Relaxed structures from a DFT study of CH3CC adsorbed on Al-terminated Al3Ti(110)

They can include metastable forms and reference structures, such as a clean host or a free molecule. Learned potentials proposed many of the starting structures, and made any amorphous part.

A slab (Al66C3H3Ti18), relaxed in rev-vdW-DF2 with the first 48 atoms held:
90
Lattice="10.842 0 0 -2.7105 12.9145 0 0 0 25" pbc="T T F"
Al 1.355 2.152 6
Al 4.066 2.152 6
Al 6.776 2.152 6
Al 9.487 2.152 6
Al -1.355 6.457 6
Al 1.355 6.457 6
Al 4.066 6.457 6
Al 6.776 6.457 6
Al -1.355 10.762 6
Al 1.355 10.762 6
Al 4.066 10.762 6
Al 6.776 10.762 6
Al 0 0 7.355
Ti 2.711 0 7.355
Al 5.421 0 7.355
Ti 8.132 0 7.355
Ti 0 4.305 7.355
Al 2.71 4.305 7.355
Ti 5.421 4.305 7.355
Al 8.132 4.305 7.355
Al 0 8.61 7.355
Ti 2.711 8.61 7.355
Al 5.421 8.61 7.355
Ti 8.131 8.61 7.355
Al 1.355 2.152 8.71
Al 4.066 2.152 8.71
Al 6.776 2.152 8.71
Al 9.487 2.152 8.71
Al -1.355 6.457 8.71
Al 1.355 6.457 8.71
Al 4.066 6.457 8.71
Al 6.776 6.457 8.71
Al -1.355 10.762 8.71
Al 1.355 10.762 8.71
Al 4.066 10.762 8.71
Al 6.776 10.762 8.71
Ti 0 0 10.066
Al 2.711 0 10.066
Ti 5.421 0 10.066
Al 8.132 0 10.066
Al 0 4.305 10.066
Ti 2.71 4.305 10.066
Al 5.421 4.305 10.066
Ti 8.132 4.305 10.066
Ti 0 8.61 10.066
Al 2.711 8.61 10.066
Ti 5.421 8.61 10.066
Al 8.131 8.61 10.066
Al 6.786 2.124 11.382
Al 9.496 2.145 11.414
Al 1.361 2.154 11.394
Al 4.08 2.153 11.438
Al 1.349 6.464 11.401
Al 4.088 6.49 11.441
Al 6.776 6.462 11.379
Al 9.482 6.463 11.41
Al -1.364 10.767 11.413
Al 1.34 10.759 11.407
Al 4.053 10.761 11.408
Al 6.769 10.754 11.41
Ti 5.478 4.304 12.727
Ti 2.717 0.047 12.813
Ti -0.003 4.302 12.772
Ti 2.681 8.593 12.793
Ti 8.098 8.587 12.8
Ti 5.434 12.884 12.779
Al 8.168 4.25 12.93
Al 2.671 4.385 12.9
Al 5.406 8.616 12.918
Al -0.036 8.627 12.955
Al -2.701 12.897 12.963
Al 2.724 12.9 12.981
Al 1.34 2.147 14.045
Al 6.836 2.059 14.029
Al 6.702 6.392 13.999
Al 9.505 2.136 14.072
Al 9.429 6.433 14.058
Al 1.236 6.474 14.056
Al 4.056 10.738 14.067
Al -1.364 10.762 14.073
Al 1.344 10.776 14.065
Al 6.772 10.755 14.068
Al 4.096 2.248 14.199
C 4.141 4.332 14.326
Al 3.892 6.653 14.262
C 5.124 5.199 14.93
H 6.145 3.827 16.266
C 5.704 4.842 16.291
H 6.492 5.536 16.629
H 4.907 4.843 17.053

A slab (Al66C3H3Ti18), relaxed in rev-vdW-DF2 with the first 48 atoms held:
90
Lattice="10.842 0 0 -2.7105 12.9145 0 0 0 25" pbc="T T F"
Al 1.355 2.152 6
Al 4.066 2.152 6
Al 6.776 2.152 6
Al 9.487 2.152 6
Al -1.355 6.457 6
Al 1.355 6.457 6
Al 4.066 6.457 6
Al 6.776 6.457 6
Al -1.355 10.762 6
Al 1.355 10.762 6
Al 4.066 10.762 6
Al 6.776 10.762 6
Al 0 0 7.355
Ti 2.711 0 7.355
Al 5.421 0 7.355
Ti 8.132 0 7.355
Ti 0 4.305 7.355
Al 2.71 4.305 7.355
Ti 5.421 4.305 7.355
Al 8.132 4.305 7.355
Al 0 8.61 7.355
Ti 2.711 8.61 7.355
Al 5.421 8.61 7.355
Ti 8.131 8.61 7.355
Al 1.355 2.152 8.71
Al 4.066 2.152 8.71
Al 6.776 2.152 8.71
Al 9.487 2.152 8.71
Al -1.355 6.457 8.71
Al 1.355 6.457 8.71
Al 4.066 6.457 8.71
Al 6.776 6.457 8.71
Al -1.355 10.762 8.71
Al 1.355 10.762 8.71
Al 4.066 10.762 8.71
Al 6.776 10.762 8.71
Ti 0 0 10.066
Al 2.711 0 10.066
Ti 5.421 0 10.066
Al 8.132 0 10.066
Al 0 4.305 10.066
Ti 2.71 4.305 10.066
Al 5.421 4.305 10.066
Ti 8.132 4.305 10.066
Ti 0 8.61 10.066
Al 2.711 8.61 10.066
Ti 5.421 8.61 10.066
Al 8.131 8.61 10.066
Al 1.35 2.144 11.41
Al 4.072 2.145 11.409
Al 6.784 2.17 11.383
Al 9.481 2.173 11.385
Al 1.356 6.456 11.409
Al 4.067 6.46 11.409
Al 6.776 6.458 11.408
Al 9.485 6.453 11.407
Al -1.361 10.762 11.402
Al 1.355 10.76 11.402
Al 4.071 10.755 11.436
Al 6.766 10.755 11.438
Ti 2.709 -0.001 12.755
Ti 0.005 4.299 12.795
Ti 5.42 4.298 12.802
Ti 2.711 8.616 12.789
Ti 8.127 8.617 12.792
Al -2.652 12.903 12.836
Al 2.644 12.887 12.828
Ti 8.129 0.028 12.925
Al 5.422 8.603 12.936
Al 2.713 4.319 12.988
Al 8.134 4.273 13.014
Al -0.003 8.593 12.97
Al 6.733 2.114 14.009
Al 9.549 2.138 14.017
Al 1.376 2.149 14.063
Al 4.055 2.145 14.059
Al 1.357 6.46 14.067
Al 4.068 6.46 14.067
Al 6.779 6.454 14.062
Al 9.483 6.454 14.061
Al -1.329 10.781 14.055
Al 1.323 10.777 14.057
Al 3.971 10.627 14.171
Al 6.864 10.649 14.171
C 5.416 11.867 14.768
C 8.056 0.301 15.072
C 7.99 0.844 16.474
H 7.958 1.946 16.54
H 7.097 0.44 16.984
H 8.865 0.49 17.049

A slab (Al66C3H3Ti18), relaxed in rev-vdW-DF2 with the first 48 atoms held:
90
Lattice="10.842 0 0 -2.7105 12.9145 0 0 0 25" pbc="T T F"
Al 1.355 2.152 6
Al 4.066 2.152 6
Al 6.776 2.152 6
Al 9.487 2.152 6
Al -1.355 6.457 6
Al 1.355 6.457 6
Al 4.066 6.457 6
Al 6.776 6.457 6
Al -1.355 10.762 6
Al 1.355 10.762 6
Al 4.066 10.762 6
Al 6.776 10.762 6
Al 0 0 7.355
Ti 2.711 0 7.355
Al 5.421 0 7.355
Ti 8.132 0 7.355
Ti 0 4.305 7.355
Al 2.71 4.305 7.355
Ti 5.421 4.305 7.355
Al 8.132 4.305 7.355
Al 0 8.61 7.355
Ti 2.711 8.61 7.355
Al 5.421 8.61 7.355
Ti 8.131 8.61 7.355
Al 1.355 2.152 8.71
Al 4.066 2.152 8.71
Al 6.776 2.152 8.71
Al 9.487 2.152 8.71
Al -1.355 6.457 8.71
Al 1.355 6.457 8.71
Al 4.066 6.457 8.71
Al 6.776 6.457 8.71
Al -1.355 10.762 8.71
Al 1.355 10.762 8.71
Al 4.066 10.762 8.71
Al 6.776 10.762 8.71
Ti 0 0 10.066
Al 2.711 0 10.066
Ti 5.421 0 10.066
Al 8.132 0 10.066
Al 0 4.305 10.066
Ti 2.71 4.305 10.066
Al 5.421 4.305 10.066
Ti 8.132 4.305 10.066
Ti 0 8.61 10.066
Al 2.711 8.61 10.066
Ti 5.421 8.61 10.066
Al 8.131 8.61 10.066
Al 4.067 2.148 11.434
Al 6.775 2.148 11.433
Al 1.356 2.151 11.402
Al 9.486 2.151 11.403
Al 1.358 6.458 11.412
Al 4.061 6.468 11.392
Al 6.781 6.468 11.393
Al 9.484 6.457 11.412
Al -1.355 10.763 11.407
Al 1.353 10.764 11.407
Al 4.068 10.762 11.407
Al 6.776 10.761 11.405
Ti 2.705 0.002 12.772
Ti 8.137 0.002 12.775
Ti -0.001 4.318 12.773
Ti 5.421 4.308 12.82
Ti 2.708 8.623 12.792
Ti 8.135 8.617 12.788
Al 2.694 4.312 12.924
Al 8.148 4.314 12.924
Al 2.711 12.902 12.889
Al 0 0.008 12.964
Al 0 8.621 12.979
Al 5.422 8.624 12.98
Al 4.048 6.475 14.034
Al 6.795 6.476 14.034
Al 1.325 2.182 14.054
Al 9.516 2.183 14.054
Al -1.351 6.469 14.067
Al 1.352 6.47 14.066
Al -1.351 10.778 14.059
Al 1.353 10.778 14.064
Al 4.067 10.778 14.065
Al 6.775 10.778 14.058
Al 3.976 2.025 14.162
Al 6.866 2.027 14.161
C 5.421 3.53 14.662
C 5.42 2.557 15.606
C 5.42 2.5 17.103
H 5.409 1.464 17.467
H 4.535 3.018 17.509
H 6.317 2.997 17.508

A slab (Al66C3H3Ti18), relaxed in rev-vdW-DF2 with the first 48 atoms held:
90
Lattice="10.842 0 0 -2.7105 12.9145 0 0 0 25" pbc="T T F"
Al 1.355 2.152 6
Al 4.066 2.152 6
Al 6.776 2.152 6
Al 9.487 2.152 6
Al -1.355 6.457 6
Al 1.355 6.457 6
Al 4.066 6.457 6
Al 6.776 6.457 6
Al -1.355 10.762 6
Al 1.355 10.762 6
Al 4.066 10.762 6
Al 6.776 10.762 6
Al 0 0 7.355
Ti 2.711 0 7.355
Al 5.421 0 7.355
Ti 8.132 0 7.355
Ti 0 4.305 7.355
Al 2.71 4.305 7.355
Ti 5.421 4.305 7.355
Al 8.132 4.305 7.355
Al 0 8.61 7.355
Ti 2.711 8.61 7.355
Al 5.421 8.61 7.355
Ti 8.131 8.61 7.355
Al 1.355 2.152 8.71
Al 4.066 2.152 8.71
Al 6.776 2.152 8.71
Al 9.487 2.152 8.71
Al -1.355 6.457 8.71
Al 1.355 6.457 8.71
Al 4.066 6.457 8.71
Al 6.776 6.457 8.71
Al -1.355 10.762 8.71
Al 1.355 10.762 8.71
Al 4.066 10.762 8.71
Al 6.776 10.762 8.71
Ti 0 0 10.066
Al 2.711 0 10.066
Ti 5.421 0 10.066
Al 8.132 0 10.066
Al 0 4.305 10.066
Ti 2.71 4.305 10.066
Al 5.421 4.305 10.066
Ti 8.132 4.305 10.066
Ti 0 8.61 10.066
Al 2.711 8.61 10.066
Ti 5.421 8.61 10.066
Al 8.131 8.61 10.066
Al 1.365 2.16 11.437
Al 4.059 2.159 11.436
Al 6.775 2.154 11.402
Al 9.491 2.153 11.401
Al -1.354 6.462 11.407
Al 1.356 6.457 11.407
Al 4.065 6.455 11.409
Al 6.776 6.459 11.409
Al -1.349 10.742 11.385
Al 1.347 10.744 11.384
Al 4.06 10.77 11.409
Al 6.781 10.77 11.41
Al 5.486 0.025 12.829
Ti 8.133 0.001 12.754
Al 10.781 0.015 12.832
Ti 0.003 4.298 12.791
Ti 5.418 4.297 12.79
Ti 2.712 8.617 12.801
Ti 8.128 8.618 12.796
Al 2.709 4.31 12.937
Ti 0.001 12.886 12.923
Al 8.133 4.322 12.971
Al -0.002 8.645 13.016
Al 5.42 8.596 12.988
Al -1.413 10.785 14.016
Al 1.404 10.798 14.012
Al 6.806 2.137 14.057
Al 9.458 2.135 14.055
Al -1.352 6.462 14.061
Al 1.352 6.461 14.061
Al 4.064 6.454 14.067
Al 6.774 6.455 14.068
Al 4.079 10.77 14.06
Al 6.758 10.767 14.063
Al 1.264 2.27 14.172
Al 4.156 2.279 14.172
C 2.709 1.043 14.765
C 0.032 12.605 15.07
H 0.078 10.962 16.542
C 0.058 12.064 16.474
H -0.827 12.429 17.026
H 0.942 12.46 17.005

A slab (Al66C3H3Ti18), relaxed in rev-vdW-DF2 with the first 48 atoms held:
90
Lattice="10.842 0 0 -2.7105 12.9145 0 0 0 25" pbc="T T F"
Al 1.355 2.152 6
Al 4.066 2.152 6
Al 6.776 2.152 6
Al 9.487 2.152 6
Al -1.355 6.457 6
Al 1.355 6.457 6
Al 4.066 6.457 6
Al 6.776 6.457 6
Al -1.355 10.762 6
Al 1.355 10.762 6
Al 4.066 10.762 6
Al 6.776 10.762 6
Al 0 0 7.355
Ti 2.711 0 7.355
Al 5.421 0 7.355
Ti 8.132 0 7.355
Ti 0 4.305 7.355
Al 2.71 4.305 7.355
Ti 5.421 4.305 7.355
Al 8.132 4.305 7.355
Al 0 8.61 7.355
Ti 2.711 8.61 7.355
Al 5.421 8.61 7.355
Ti 8.131 8.61 7.355
Al 1.355 2.152 8.71
Al 4.066 2.152 8.71
Al 6.776 2.152 8.71
Al 9.487 2.152 8.71
Al -1.355 6.457 8.71
Al 1.355 6.457 8.71
Al 4.066 6.457 8.71
Al 6.776 6.457 8.71
Al -1.355 10.762 8.71
Al 1.355 10.762 8.71
Al 4.066 10.762 8.71
Al 6.776 10.762 8.71
Ti 0 0 10.066
Al 2.711 0 10.066
Ti 5.421 0 10.066
Al 8.132 0 10.066
Al 0 4.305 10.066
Ti 2.71 4.305 10.066
Al 5.421 4.305 10.066
Ti 8.132 4.305 10.066
Ti 0 8.61 10.066
Al 2.711 8.61 10.066
Ti 5.421 8.61 10.066
Al 8.131 8.61 10.066
Al 1.354 2.141 11.433
Al 4.066 2.142 11.441
Al 6.772 2.153 11.398
Al 9.479 2.162 11.396
Al -1.353 6.46 11.405
Al 1.357 6.461 11.404
Al 4.073 6.46 11.406
Al 6.78 6.458 11.407
Al 1.362 10.747 11.395
Al -1.357 10.78 11.404
Al 4.065 10.768 11.409
Al 6.779 10.759 11.402
Ti 0.001 4.313 12.77
Ti 5.438 4.305 12.774
Ti 2.729 8.595 12.78
Ti 8.143 8.61 12.792
Ti 5.429 12.912 12.774
Al 10.804 0.005 12.878
Al 2.735 4.346 12.895
Al 2.724 12.898 12.917
Ti 2.671 0.024 12.952
Al 8.139 4.319 12.95
Al 0.02 8.58 12.96
Al 5.438 8.593 12.969
Al 6.832 2.134 14.044
Al 9.464 2.145 14.044
Al -1.321 10.745 14.023
Al 1.417 10.685 14.047
Al 6.793 10.754 14.044
Al 1.242 2.392 14.128
Al 4.088 6.448 14.068
Al -1.343 6.453 14.063
Al 1.369 6.459 14.066
Al 6.789 6.452 14.062
Al 4.093 10.739 14.064
Al 4.205 2.306 14.152
C 2.792 1.246 14.839
C 1.821 0.334 15.017
H 8.217 12.469 16.083
C -1.615 12.867 16.276
H -1.04 12.075 16.79
H 1.02 0.807 16.966
